Relaxed structures: TcSi3 on amorphous HfO2

The learned potential PET-MAD made the oxide and the electrode by melting and quenching. DFT then relaxed the atoms toward forces of 0.1 eV/Å.

A periodic stack of oxide and electrode (Hf42O84Si65Tc21), relaxed in r2SCAN:
212
Lattice="10.5 0 0 0 10.5 0 0 0 27.1248" pbc="T T T"
Hf 2.063 0.331 0.009
O 0.236 9.708 0.043
O 8.976 2.824 0.24
Hf 5.598 10.433 0.239
Hf 4.352 5.681 0.475
Hf 7.392 6.929 0.907
O 7.346 9.072 0.853
O 1.411 2.109 0.979
O 0.637 7.477 1.224
O 3.582 4.093 1.373
O 0.726 4.556 1.51
O 6.121 5.478 1.556
O 9.277 0.522 1.724
O 4.895 9.334 1.756
O 2.157 9.927 1.825
O 6.249 1.009 2.042
O 3.872 6.815 2.111
Hf 0.165 9.352 2.13
O 8.948 6.436 2.281
Hf 2.191 3.278 2.456
Hf 0.459 6.066 2.754
O 6.689 7.522 2.911
Hf 7.002 9.604 2.885
Hf 3.581 8.748 3.107
O 8.985 8.815 3.185
O 3.153 1.707 3.355
Hf 9.286 1.82 3.357
Hf 5.134 1.736 3.537
Hf 5.321 5.935 3.486
O 1.362 7.858 3.565
O 0.534 2.825 3.736
O 5.393 3.759 3.715
O 0.17 0.154 3.778
O 2.16 4.944 3.821
O 5.271 10.169 4.108
O 7.957 0.548 4.162
O 8.189 3.273 4.26
Hf 8.403 7.078 4.259
O 9.883 5.588 4.447
O 4.492 7.507 4.535
O 6.97 5.714 4.725
O 2.643 9.768 4.703
Hf 1.602 1.091 5.028
O 7.383 8.86 5.14
Hf 9.307 10.053 5.436
O 5.872 1.825 5.458
Hf 6.462 3.837 5.531
O 9.89 8.071 5.527
O 9.988 1.722 5.563
Hf 9.822 3.804 5.588
Hf 1.404 8.331 5.556
Hf 2.589 4.597 5.74
O 2.615 2.615 5.814
O 4.665 5.158 5.754
Hf 6.165 10.264 5.992
O 2.539 6.819 6.229
O 0.752 10.127 6.319
O 0.821 4.59 6.544
Hf 4.536 7.13 6.657
O 8.195 4.049 6.82
O 4.758 9.108 6.77
O 8.087 0.21 6.955
Si 7.161 7.401 7.918
Si 5.426 3.56 8.34
Si 7.787 4.267 8.483
Si 7.759 0.136 8.591
Tc 5.681 9.308 8.89
Si 5.606 1.227 8.964
Si 0.036 2.326 8.959
Si 2.974 6.86 9.153
Si 5.691 6.419 9.42
Si 0.502 6.879 9.434
Si 10.029 4.583 9.517
Si 2.186 2.909 9.655
Si 7.788 2.217 9.829
Tc 8.449 6.365 9.791
Si 3.336 9.613 9.794
Tc 4.002 4.655 9.963
Si 0.902 9.477 10.032
Si 7.946 8.785 10.066
Tc 9.579 0.468 10.313
Si 4.169 2.201 10.69
Si 1.626 5.014 10.763
Tc 2.125 1.002 11.219
Tc 4.239 7.552 11.2
Si 5.778 9.523 11.282
Tc 0.162 3.16 11.423
Si 8.752 4.691 11.651
Si 6.921 6.348 11.686
Si 5.723 3.905 11.777
Si 1.544 7.32 11.793
Si 9.309 7.414 12.064
Si 5.761 1.247 12.167
Si 3.519 5.49 12.232
Si 2.906 9.377 12.196
Tc 7.945 2.236 12.321
Si 8.401 10.073 12.359
Si 10.228 1.173 12.619
Tc 0.436 9.414 12.623
Tc 6.92 8.285 13.104
Si 1.729 2.726 13.192
Si 3.624 1.093 13.279
Tc 1.253 5.324 13.281
Tc 5.46 5.512 13.625
Si 4.541 7.876 13.643
Si 9.689 3.682 13.711
Tc 8.463 5.825 13.869
Si 6.994 3.704 14.147
Si 5.589 10.078 14.229
Si 3.234 4.513 14.43
Si 0.927 0.439 14.628
Si 7.316 1.251 14.632
Si 2.001 7.32 14.57
Si 8.836 8.274 14.595
Tc 3.111 9.544 14.652
Si 6.597 7.148 15.24
Si 10.453 6.381 15.266
Tc 2.66 2.088 15.373
Si 0.419 3.119 15.633
Tc 0.379 8.82 15.729
Si 5.165 4.616 15.937
Tc 4.224 6.88 16.049
Si 8.767 10.431 16.061
Si 8.051 4.655 16.186
Tc 1.88 4.992 16.4
Si 4.695 9.204 16.507
Tc 6.497 2.713 16.627
Tc 8.522 6.92 16.707
Si 2.481 0.074 16.772
Tc 0.256 1 16.902
Si 1.915 7.388 17.083
Si 6.648 0.154 17.153
Si 8.985 2.633 17.242
Si 10.132 5.129 17.456
Si 6.251 7.005 17.713
Si 4.359 2.023 17.77
Si 2.126 3.042 17.785
Si 10.485 9.36 18.141
Si 3.61 5.729 18.223
Si 3.771 10.121 18.706
Si 8.955 7.718 18.812
Si 5.878 9.107 18.843
Si 7.135 3.421 18.902
Si 0.461 1.985 19.094
Si 1.965 8.565 19.198
Si 9.485 3.938 19.371
Si 5.776 5.396 19.388
O 6.777 2.237 20.059
Si 2.666 6.638 20.359
O 8.583 7.272 20.409
O 6.368 9.026 20.467
O 8.982 10.457 20.569
Hf 4.746 2.759 20.701
O 1.242 5.683 20.765
O 5.888 6.188 20.919
Hf 7.15 0.427 21.031
Hf 1.557 3.495 21.115
O 3.511 4.398 21.104
Hf 0.24 0.252 21.344
O 2.971 2.05 21.443
O 5.161 0.896 21.534
Hf 9.994 6.353 21.647
O 2.147 10.067 21.825
O 0.164 2.204 21.989
Hf 6.936 7.731 22.01
O 0.101 8.446 22.014
O 5.813 3.829 22.181
O 9.04 4.791 22.452
Hf 4.532 5.553 22.505
O 7.634 1.536 22.611
Hf 3.634 0.587 22.823
Hf 2.08 8.245 22.752
O 7.232 9.577 22.848
Hf 7.61 3.528 23
O 1.551 3.847 23.112
O 8.574 7.232 23.171
O 10.342 0.286 23.367
O 5.638 7.114 23.387
O 0.512 6.261 23.485
O 3.769 9.194 23.542
O 3.146 6.704 23.674
Hf 0.607 2.167 23.994
Hf 9.647 8.922 23.966
O 3.965 4.361 24.127
O 5.081 1.486 24.189
O 2.498 1.474 24.274
Hf 6.925 0.541 24.4
O 7.409 4.843 24.54
O 1.122 8.672 24.481
Hf 2.019 5.196 24.555
O 7.75 2.447 24.763
Hf 9.283 5.785 24.776
O 10.063 3.789 24.91
Hf 4.409 7.986 25.18
O 8.596 10.157 25.202
Hf 4.016 2.726 25.392
O 5.662 9.589 25.492
O 9.605 7.663 25.597
O 2.173 3.543 25.851
O 0.3 1.479 25.972
O 0.597 5.687 26.067
O 3.011 6.501 26.191
Hf 7.36 3.714 26.301
O 2.882 9.059 26.347
Hf 1.091 7.735 26.417
O 5.372 3.836 26.455
O 7.018 1.147 26.6
O 5.639 7.051 26.603
O 8.284 5.516 26.75
Hf 9.073 0.752 26.872
O 3.951 1.148 26.889
Hf 0.372 3.56 26.898

A periodic stack of oxide and electrode (Hf42O84Si65Tc21), relaxed in r2SCAN:
212
Lattice="10.5 0 0 0 10.5 0 0 0 26.9598" pbc="T T T"
O 0.74 0.949 0.132
Hf 5.338 2.918 0.2
O 9.103 8.039 0.295
Hf 7.615 10.438 0.387
O 4.487 1.07 0.585
O 0.824 5.608 0.63
O 7.138 1.85 0.683
Hf 2.388 7.173 0.867
O 3.627 8.879 1.041
O 3.712 3.283 1.409
O 4.182 6.468 1.54
O 6.777 6.699 1.617
Hf 5.411 8.27 1.711
O 9.287 10.314 1.7
O 9.461 2.952 1.868
O 6.035 3.91 1.876
O 2.264 0.588 1.964
Hf 0.293 1.268 2.098
O 6.542 9.951 2.086
Hf 0.113 4.636 2.318
O 1.191 7.801 2.309
Hf 9.732 8.289 2.32
O 9.271 6.218 2.445
Hf 3.921 1.553 2.727
Hf 7.474 2.686 2.702
Hf 4.157 4.761 2.661
O 2.163 5.417 2.793
O 1.169 2.917 3.048
O 5.874 1.509 3.341
O 8.086 8.359 3.394
Hf 7.411 6.374 3.575
O 7.962 4.319 3.83
O 5.64 8.166 3.848
O 0.362 0.45 3.99
O 3.657 3.194 4.002
O 8.245 1.312 4.141
O 5.465 5.42 4.146
Hf 6.988 10.126 4.107
O 3.512 0.322 4.274
O 0.188 4.982 4.415
Hf 1.521 6.63 4.364
O 0.143 8.219 4.398
O 2.941 8.049 4.495
Hf 1.686 3.322 4.958
Hf 1.76 9.799 4.957
O 8.443 6.547 5.324
O 2.731 5.054 5.489
Hf 4.567 8.408 5.608
O 8.385 9.65 5.575
Hf 9.608 0.821 5.697
O 10.138 2.842 5.696
Hf 8.905 4.493 5.721
O 5.628 10.177 5.655
O 2.103 1.587 5.902
Hf 4.793 4.674 5.912
Hf 4.035 0.998 6.3
O 0.971 6.953 6.325
Hf 9.551 8.06 6.293
O 6.861 4.25 6.391
O 0.336 9.84 6.389
O 3.172 9.584 6.505
O 4.537 2.871 6.571
O 4.794 6.664 6.718
Si 1.131 6.584 7.935
Si 7.46 4.045 8.037
Si 9.342 5.469 8.214
Si 5.218 7.052 8.396
Si 8.896 0.834 8.525
Si 8.481 8.565 8.834
Si 5.232 0.899 9.066
Si 0.522 8.452 9.087
Si 4.317 9.191 9.104
Tc 7.339 6.451 9.268
Si 0.639 0.796 9.372
Si 2.908 4.09 9.588
Si 0.832 5.114 9.747
Si 2.676 7.188 9.652
Si 2.91 1.732 9.84
Tc 7.281 2.263 9.897
Si 6.39 4.415 10.117
Tc 2.247 9.662 10.234
Tc 4.495 5.726 10.461
Si 9.615 2.261 10.56
Tc 9.222 4.612 10.665
Tc 9.69 9.575 10.694
Si 7.478 10.495 10.848
Si 5.892 7.712 10.868
Si 8.777 7.353 11.029
Si 5.183 1.93 11.218
Tc 0.751 7.137 11.27
Tc 5.073 9.914 11.327
Tc 0.863 1.158 11.884
Si 0.727 3.638 11.904
Tc 3.178 3.234 11.986
Si 7.464 3.469 12.09
Tc 7.086 5.917 12.11
Si 2.708 5.981 12.096
Si 3.008 8.588 12.152
Si 3.241 0.718 12.413
Si 0.639 9.338 12.646
Si 9.192 0.386 12.801
Tc 6.922 1.253 12.855
Si 4.949 4.822 12.868
Si 9.414 5.491 12.884
Si 6.568 9.085 13.045
Tc 4.7 7.288 13.156
Tc 9.415 2.925 13.299
Tc 8.863 8.386 13.535
Si 4.783 2.305 13.658
Tc 1.24 5.113 13.779
Tc 1.833 7.862 14.147
Si 0.776 1.333 14.449
Si 2.341 3.062 14.413
Tc 6.529 3.79 14.41
Si 6.81 6.452 14.377
Tc 4.905 10.323 14.463
Si 2.429 10.177 14.607
Si 3.382 5.942 14.672
Si 10.183 6.72 14.847
Tc 8.964 0.726 15.323
Si 6.673 1.459 15.278
Si 7.263 9.32 15.327
Si 8.676 3.197 15.533
Si 3.927 8.292 15.458
Si 4.416 3.083 15.902
Si 9.666 8.996 15.958
Si 1.37 5.242 16.201
Tc 8.17 7.128 16.247
Si 6.517 5.231 16.414
Si 1.393 8.631 16.448
Si 4.761 0.85 16.762
Si 4.107 5.232 16.767
Si 0.236 1.644 16.917
Si 8.989 4.88 17.124
Si 0.632 3.727 17.765
Si 6.571 8.152 17.772
Si 8.914 0.624 17.917
Si 1.112 6.853 17.914
Si 4.209 8.027 17.938
Si 1.382 10.361 17.984
Si 6.688 0.064 18.067
Si 9.422 7.415 18.429
Si 7.06 4.43 18.672
Si 3.621 10.249 18.66
Si 2.683 3.854 19.093
Si 2.928 6.254 19.262
Si 10.004 9.544 19.356
Si 7.446 6.706 19.467
Si 5.02 3.647 19.613
O 6.569 0.137 19.767
O 9.439 2.759 20.28
O 2.279 2.838 20.476
O 5.098 2.28 20.628
Hf 8.057 1.323 20.681
O 5.093 7.693 20.662
Hf 8.687 4.563 21.012
O 5.147 4.684 20.967
O 2.854 6.306 21.045
Hf 3.364 1.034 21.132
O 7.413 6.388 21.2
Hf 5.774 9.432 21.245
O 0.223 4.613 21.333
O 1.455 0.507 21.427
Hf 0.529 2.401 21.456
O 7.479 3.142 21.783
O 9.994 7.435 21.856
Hf 4.912 6.394 22.051
O 4.206 10.057 22.102
O 6.94 0.438 22.217
O 9.481 0.974 22.191
Hf 1.146 6.216 22.192
Hf 0.175 9.511 22.197
Hf 5.437 3.23 22.516
O 1.765 8.233 22.651
O 3.81 2.084 22.889
Hf 8.261 7.269 22.937
O 6.363 8.215 22.925
O 8.835 5.26 23.12
O 3.981 4.542 23.302
O 0.99 2.396 23.351
O 8.989 9.221 23.418
O 6.24 5.292 23.537
O 1.564 5.081 23.767
O 4.104 7.212 23.807
Hf 7.886 0.885 23.938
O 6.525 2.54 24.143
Hf 2.657 3.139 24.25
O 0.758 9.989 24.315
Hf 7.837 4.142 24.533
O 9.044 2.492 24.598
O 0.336 7.189 24.618
Hf 2.351 8.179 24.594
Hf 5.653 8.716 24.92
O 8.032 7.591 24.979
Hf 4.646 5.465 25.053
Hf 0.35 1.476 25.209
O 6.62 10.468 25.158
O 2.495 1.36 25.325
O 3.815 9.396 25.332
Hf 9.846 8.763 25.424
Hf 0.564 5.333 25.625
O 9.083 0.178 25.734
O 0.981 3.421 25.693
O 4.02 3.684 25.757
O 9.004 5.224 25.933
O 2.711 6.407 25.853
O 5.677 6.923 25.889
O 6.481 4.579 26.109
O 1.455 8.715 26.5
Hf 7.555 6.58 26.712
Hf 2.749 0.091 26.936
O 6.465 8.787 26.927

A periodic stack of oxide and electrode (Hf42O84Si65Tc21), relaxed in r2SCAN:
212
Lattice="10.5 0 0 0 10.5 0 0 0 26.9507" pbc="T T T"
Hf 2.68 10.047 0.106
O 0.902 0.573 0.191
O 5.944 0.838 0.321
Hf 0.903 4.569 0.417
Hf 6.417 9.404 0.643
O 9.898 6.355 1.009
O 7.274 5.349 1.12
O 7.888 2.334 1.259
O 1.824 6.199 1.33
O 10.079 3.468 1.419
O 7.533 7.845 1.36
Hf 9.919 1.219 1.48
O 4.742 2.787 1.497
O 4.423 6.172 1.467
O 2.626 8.625 1.691
O 3.421 0.505 1.83
O 2.391 3.87 1.853
Hf 0.562 7.81 1.994
O 10.015 9.67 2.031
O 5.218 8.692 2.134
Hf 6.2 1.61 2.316
Hf 8.346 4.183 2.317
O 7.209 10.366 2.329
Hf 6.087 6.817 2.47
O 1.101 1.533 2.599
Hf 3.101 2.296 2.852
Hf 2.957 5.576 3.079
Hf 3.757 9.53 3.262
O 9.253 1.161 3.51
O 7.191 2.909 3.606
O 6.983 5.369 3.617
O 1.662 7.079 3.592
O 9.553 5.027 3.713
O 9.762 7.765 3.682
Hf 8.585 9.525 3.66
O 4.852 0.925 3.833
O 4.221 3.795 4.045
O 4.5 6.675 3.973
O 7.26 7.967 4.009
O 1.935 9.645 4.161
Hf 0.706 0.845 4.457
O 1.821 4.628 4.615
O 2.393 1.957 4.729
Hf 8.329 6.467 4.85
O 7.355 0.252 5.105
O 4.705 9.172 5.152
O 10.045 9.792 5.181
Hf 8.274 2.11 5.268
Hf 6.105 4.367 5.256
Hf 0.946 8.087 5.277
O 10.29 2.492 5.358
Hf 0.02 4.511 5.516
O 8.264 4.222 5.715
Hf 5.472 0.492 5.806
Hf 3.065 3.522 5.934
O 10.131 6.504 5.94
O 6.308 2.453 6.005
O 6.565 6.286 5.978
Hf 4.558 7.204 5.975
O 2.62 7.27 6.039
O 4.416 4.981 6.295
O 3.898 1.656 6.685
O 1.37 4.005 7.081
Si 2.024 9.784 7.571
Si 8.246 10.017 7.999
Si 9.63 1.701 8.154
Si 3.476 1.575 8.346
Si 4.157 8.834 8.405
Si 8.939 7.888 8.633
Si 1.726 3.411 8.667
Si 8.501 5.603 8.876
Si 6.044 10.284 8.867
Si 4.122 3.994 9.094
Tc 5.701 2.208 9.256
Si 7.824 3.317 9.335
Tc 1.298 1.082 9.383
Si 4.302 6.476 9.415
Si 0.884 9.066 9.457
Si 9.492 0.259 10.038
Si 10.394 4.663 9.979
Si 6.508 6.712 10.28
Tc 7.784 9.059 10.436
Tc 2.372 5.088 10.529
Tc 10.182 7.129 10.533
Si 2.136 7.434 10.59
Tc 9.568 2.526 10.764
Tc 3.189 9.569 10.765
Si 7.346 1.114 10.877
Si 5.472 8.905 10.983
Si 4.575 1.299 11.155
Si 2.524 2.389 11.224
Si 6.041 3.432 11.329
Tc 7.997 5.04 11.37
Si 1.305 0.32 11.632
Si 9.868 9.12 11.901
Si 0.799 3.85 12.048
Tc 4.218 7.042 11.99
Si 4.202 4.644 12.092
Si 8.347 7.286 12.244
Si 8.05 2.953 12.69
Si 2.057 6.104 12.877
Si 2.19 8.735 12.937
Si 6.278 6.206 13.016
Si 4.39 10.127 12.961
Tc 6.25 1.307 13.154
Si 9.674 5.127 13.172
Tc 6.474 8.732 13.188
Si 10.233 2.214 13.393
Si 8.252 10.41 13.498
Si 2.178 1.548 13.667
Tc 0.033 7.356 13.717
Tc 0.288 10.37 13.719
Si 5.043 3.157 14.131
Si 4.293 7.971 14.32
Tc 4.132 5.358 14.461
Si 8.338 8.157 14.7
Tc 2.94 10.019 14.94
Si 2.73 3.421 15.027
Tc 8.955 3.57 15.012
Si 4.933 0.859 15.229
Si 6.846 4.862 15.163
Si 1.63 6.15 15.348
Si 9.457 1.082 15.505
Si 9.385 5.975 15.503
Si 1.043 8.642 15.505
Si 7.008 2.241 15.597
Tc 6.238 7.261 15.628
Tc 7.204 10.182 15.735
Si 0.633 3.991 15.918
Si 4.898 9.221 16.352
Tc 4.582 2.976 16.632
Si 2.918 1.271 16.656
Tc 3.093 7.54 16.684
Tc 0.82 0.166 16.885
Si 3.947 5.425 17.237
Si 6.241 5.334 17.409
Si 8.949 3.191 17.516
Si 8.975 10.196 17.512
Si 7.204 8.415 17.579
Si 9.207 6.846 17.709
Si 7.348 1.34 17.837
Si 0.81 2.545 17.781
Si 0.866 7.893 17.843
Si 2.934 3.699 18.492
Si 5.136 1.252 18.571
Si 8.147 4.996 18.755
Si 3.392 8.379 18.93
Si 1.442 9.789 19.019
Si 5.484 9.428 19.108
O 3.679 3.943 20.179
O 0.818 6.292 20.442
O 3.393 7.469 20.413
O 0.627 10.029 20.499
O 6.179 6.248 20.66
O 0.938 2.752 20.8
O 5.789 9.322 20.824
O 6.712 2.717 20.962
Hf 4.648 2.33 21.057
Hf 0.298 7.973 21.25
O 8.824 8.156 21.194
Hf 4.213 5.811 21.324
Hf 7.368 4.672 21.357
Hf 0.8 4.61 21.464
O 3.264 0.807 21.611
Hf 6.982 7.835 21.721
Hf 3.685 9.172 21.742
Hf 0.696 1.127 21.769
O 9.327 4.899 21.797
O 9.287 1.215 22.161
O 5.379 4.499 22.401
O 2.596 5.235 22.427
O 1.821 8.825 22.504
O 4.75 7.446 22.588
Hf 7.436 1.733 22.66
O 5.316 1.667 22.899
O 7.454 6.122 22.981
O 0.077 7.063 23.125
O 7.736 3.505 23.385
O 1.603 1.64 23.51
O 0.5 4.192 23.453
O 6.948 8.807 23.484
O 4.302 9.746 23.616
Hf 3.565 1.146 23.949
Hf 9.445 5.529 23.889
Hf 6.206 4.705 24.346
O 3.689 3.377 24.422
O 10.174 10.084 24.386
O 7.4 0.797 24.451
Hf 2.193 4.862 24.451
Hf 5.226 8.123 24.537
Hf 1.019 8.36 24.617
O 2.609 6.975 24.799
Hf 8.342 9.442 24.899
O 2.121 10.137 25.01
O 5.183 6.195 25.103
Hf 0.61 1.335 25.316
O 9.424 7.712 25.318
O 7.987 5.273 25.366
O 0.398 5.412 25.552
O 5.963 3.274 25.825
O 6.856 8.227 25.902
O 3.673 1.234 26.008
O 9.426 2.064 26.031
O 1.61 3.039 26.081
Hf 7.427 1.802 26.23
O 3.025 4.992 26.41
O 4.332 8.738 26.407
Hf 3.97 3.146 26.549
O 1.417 8.292 26.658
O 8.222 10.313 26.722
Hf 8.302 6.682 26.824
Hf 3.187 6.979 26.939

A periodic stack of oxide and electrode (Hf42O84Si65Tc21), relaxed in r2SCAN:
212
Lattice="10.5 0 0 0 10.5 0 0 0 27.2274" pbc="T T T"
Hf 0.098 2.535 0.036
O 9.592 0.503 0.128
Hf 5.913 4.319 0.202
O 4.85 0.127 0.267
O 9.243 8.451 0.261
Hf 3.386 1.669 0.403
Hf 3.586 7.083 0.528
O 1.456 1.155 0.831
Hf 7.587 7.167 0.773
O 8.832 3.022 1.098
O 7.334 10.182 1.21
O 5.622 7.71 1.315
O 9.415 6.145 1.398
O 1.815 6.319 1.433
O 5.832 2.746 1.621
O 4.345 5.431 1.558
O 3.303 8.729 1.605
O 3.264 3.168 1.794
O 7.025 5.301 1.88
O 0.761 9.347 1.859
Hf 7.575 1.724 2.02
Hf 5.271 9.679 1.959
O 0.582 3.379 2.228
Hf 9.273 9.452 2.202
O 3.628 0.7 2.366
Hf 2.292 4.753 2.542
Hf 9.207 4.536 2.573
O 7.918 7.944 2.687
O 8.954 0.7 3.13
Hf 2.262 9.82 3.176
O 6.088 0.759 3.292
Hf 5.588 5.612 3.278
Hf 4.513 2.336 3.366
O 7.942 3.126 3.443
O 0.415 4.945 3.912
O 4.502 9.251 3.871
O 1.266 0.809 4.036
O 3.525 5.918 4.015
O 9.636 8.979 4.125
O 2.816 3.469 4.212
O 5.656 3.94 4.345
Hf 0.834 2.663 4.356
O 8.472 5.444 4.483
O 6.023 7.076 4.507
Hf 8.135 7.639 4.692
O 2.105 8.624 4.858
O 4.227 1.386 5.049
Hf 3.941 7.726 5.13
Hf 9.046 0.247 5.202
O 9.553 2.333 5.237
Hf 5.641 0.088 5.343
O 7.435 9.404 5.383
Hf 7.627 3.384 5.459
O 7.16 1.444 5.731
Hf 10.316 5.348 5.841
Hf 2.963 4.723 5.881
O 1.195 3.74 6.126
O 9.697 7.254 6.066
O 1.637 6.281 6.159
O 4.642 9.122 6.424
O 10.371 10.036 6.423
O 4.348 6.308 6.571
Hf 0.904 8.372 6.668
O 8.806 4.365 6.884
Si 4.585 3.58 7.733
Si 3.568 9.53 7.733
Tc 6.557 1.867 7.913
Si 4 1.332 8.122
Si 5.032 6.425 8.101
Si 8.552 3.567 8.446
Si 7.295 6.827 8.506
Si 2.583 7.539 8.751
Si 8.182 0.426 8.931
Si 10.343 1.333 9.056
Si 8.786 8.604 9.056
Si 1.482 10.197 9.134
Si 5.655 10.445 9.161
Si 10.094 5.636 9.318
Si 6.306 3.487 9.633
Si 2.784 3.069 9.658
Tc 4.67 8.291 9.665
Tc 0.532 7.728 9.942
Tc 4.399 5.061 9.974
Tc 10.483 3.412 10.168
Tc 7.893 5.2 10.303
Tc 3.501 0.649 10.52
Si 1.868 5.401 10.632
Si 7 7.841 10.693
Tc 6.504 1.292 10.94
Si 2.554 8.834 11.005
Si 8.216 3.03 11.234
Tc 0.628 0.302 11.364
Si 8.707 0.453 11.468
Si 4.665 2.899 11.452
Si 9.286 8.546 11.534
Si 4.024 6.895 11.617
Si 10.069 6.064 11.703
Si 5.026 9.715 11.797
Si 5.962 5.348 12.021
Si 2.04 2.098 12.073
Si 10.162 2.295 12.547
Tc 1.882 7.067 12.65
Tc 7.984 6.766 12.703
Tc 0.966 4.336 12.859
Tc 7.275 9.538 12.855
Si 5.667 7.582 13.212
Si 0.79 9.197 13.164
Tc 2.955 10.377 13.164
Tc 7.872 1.944 13.424
Si 5.486 0.887 13.49
Si 7.711 4.409 13.459
Si 3.139 4.944 13.455
Tc 5.265 3.699 13.905
Si 9.261 0.081 14.079
Si 3.306 2.212 14.189
Si 9.922 6.046 14.214
Si 2.742 8.281 14.6
Si 7.446 7.643 14.885
Si 5.636 5.9 15.18
Si 6.98 10.016 15.189
Tc 9.383 3.901 15.252
Si 1.363 4.077 15.267
Tc 0.739 10.116 15.359
Si 3.307 10.473 15.546
Si 7.108 2.988 15.586
Si 0.544 7.693 15.628
Si 0.273 1.962 15.825
Tc 5.456 1.184 16.107
Tc 8.531 1.111 16.293
Si 4.15 7.37 16.283
Si 4.602 3.494 16.383
Tc 2.587 2.032 16.541
Si 7.747 5.36 16.464
Si 9.508 9.558 17.108
Si 4.901 9.474 17.217
Si 2.156 4.342 17.402
Si 8.337 7.529 17.492
Si 10.201 4.401 17.7
Si 6.955 0.592 18.03
Si 6.076 4.436 18.045
Si 1.175 7.416 17.961
Si 3.179 6.309 18.145
Si 3.984 0.98 18.224
Si 9.646 2.157 18.28
Si 6.502 8.475 18.633
Si 0.791 9.61 18.635
Si 1.526 1.404 18.741
Si 9.791 6.351 19.001
Si 5.695 2.236 19.264
Si 5.282 6.363 19.281
O 9.007 1.902 19.853
O 0.369 9.333 20.349
Hf 0.024 0.808 20.84
O 5.154 6.023 20.896
O 5.762 2.318 21.068
O 7.879 4.392 21.328
Hf 7.835 2.471 21.441
O 1.273 5.717 21.421
O 2.903 7.873 21.407
O 6.072 9.355 21.372
O 3.001 3.866 21.485
Hf 0.615 7.647 21.519
O 8.669 0.368 21.916
Hf 3.428 5.933 21.856
O 9.119 7.755 22.04
O 3.46 0.456 22.097
O 10.12 2.56 22.158
Hf 4.054 2.409 22.286
Hf 4.328 9.122 22.283
Hf 8.31 5.853 22.549
Hf 1.029 4.058 22.566
O 0.738 0.369 22.719
Hf 7.578 9.15 22.651
O 7.001 7.268 23.192
O 1.027 7.721 23.431
O 7.604 2.163 23.465
O 9.861 4.888 23.483
O 4.298 6.915 23.493
O 2.218 2.643 23.654
O 4.796 3.594 23.733
O 2.378 5.269 23.724
Hf 9.601 1.149 23.827
O 5.776 9.257 23.873
Hf 2.262 0.578 24.078
O 3.167 9.247 24.069
O 7.282 5.128 24.158
O 4.42 1.148 24.329
O 8.574 9.968 24.396
Hf 2.483 7.306 24.656
Hf 6.108 2.374 24.846
Hf 6.026 6.787 24.92
O 0.524 0.373 25.196
O 9.692 2.614 25.296
Hf 3.215 4.122 25.288
Hf 8.853 4.604 25.402
Hf 4.786 9.925 25.534
O 9.534 6.492 25.598
O 6.572 0.618 25.749
O 4.825 5.347 25.945
O 4.268 7.916 25.978
O 2.814 0.164 26.134
O 7.201 3.354 26.195
O 2.348 5.841 26.19
O 6.881 8.293 26.192
O 4.631 2.899 26.421
O 2.066 2.954 26.442
O 1.513 8.125 26.425
Hf 8.059 9.92 26.367
O 7.18 5.788 26.604
O 10.428 4.509 26.857
Hf 0.969 9.999 27.012
Hf 0.282 6.488 27.099
